Relaxed structures: R-3m NaHF2(01-12) on P42/mnm SnO2(100)

1 cell of NaHF2(01-12) on 1 of SnO2(100), with [2-1-10] along [001]; the film is strained by −4.3% and −4.6% in the plane and +6.6% along its normal. The learned potential PET-MAD placed the film on the substrate, for up to three pairs of terminations. DFT then relaxed up to 6 Å on each side of the interface, with the rest of the substrate held and the rest of the film rigid, and the same atoms of each slab alone.

The interface (14 F, 7 H, 7 Na, 16 O and 8 Sn atoms), relaxed in r2SCAN+rVV10:
52
Lattice="3.2048 0 0 0 4.7519 0 0 0 51.2" pbc="T T F"
O 3.204 1.725 6.552
Sn 1.601 2.321 7.587
O 0 3.425 8.446
O 1.601 0.973 9.104
Sn 3.203 0.005 9.988
O 1.601 3.822 10.896
O 0 1.451 11.447
Sn 1.602 2.376 12.36
O 0 3.3 13.284
O 1.602 0.923 13.813
Sn 0 0 14.736
O 1.602 3.828 15.66
O 0 1.452 16.189
Sn 1.602 2.376 17.112
O 0 3.3 18.036
O 1.602 0.923 18.564
Sn 0 0 19.488
O 1.602 3.808 20.378
O 0 1.42 20.979
Sn 1.602 2.391 21.86
O 0 3.389 22.69
O 1.602 1.085 23.446
Sn 0 4.72 24.231
O 1.602 3.879 25.116
F 0 1.154 26.169
Na 1.603 2.56 26.85
H 0 0.157 26.995
F 0.001 4.113 27.654
F 1.605 2.096 29.107
H 1.605 1.161 29.744
Na 0.003 3.523 29.797
F 1.605 0.231 30.4
F 0.005 3.063 31.989
H 0.005 2.132 32.623
Na 1.607 4.508 32.623
F 0.004 1.206 33.258
F 1.607 4.149 34.845
Na 0.005 0.843 35.478
H 1.607 3.218 35.478
F 1.607 2.292 36.113
F 0.005 0.484 37.7
Na 1.607 1.929 38.334
H 0.005 4.304 38.334
F 0.004 3.378 38.969
F 1.607 1.463 40.545
H 1.61 0.513 41.154
Na 0.004 2.875 41.206
F 1.606 4.324 41.778
F 0.005 2.481 43.472
Na 1.608 3.938 43.983
H 0.005 1.46 44.079
F 0.006 0.53 44.631

The strained slab of R-3m NaHF2(01-12) alone (14 F, 7 H and 7 Na atoms), relaxed in r2SCAN+rVV10:
28
Lattice="3.2048 0 0 0 4.7519 0 0 0 32" pbc="T T F"
F 0.005 1.189 6.859
H 0.005 0.266 7.409
Na 1.608 2.543 7.506
F 0.005 3.987 8.023
F 1.608 2.142 9.704
H 1.609 1.197 10.329
Na 0.006 3.584 10.282
F 1.609 0.247 10.937
F 0.007 3.086 12.511
H 0.007 2.154 13.144
Na 1.609 4.531 13.144
F 0.006 1.228 13.779
F 1.609 4.172 15.366
Na 0.007 0.865 16
H 1.609 3.241 15.999
F 1.609 2.315 16.634
F 0.007 0.506 18.221
Na 1.609 1.952 18.855
H 0.007 4.327 18.855
F 0.006 3.401 19.49
F 1.609 1.486 21.066
H 1.612 0.535 21.676
Na 0.006 2.897 21.727
F 1.609 4.346 22.299
F 0.007 2.504 23.993
Na 1.61 3.96 24.504
H 0.008 1.482 24.601
F 0.009 0.552 25.152
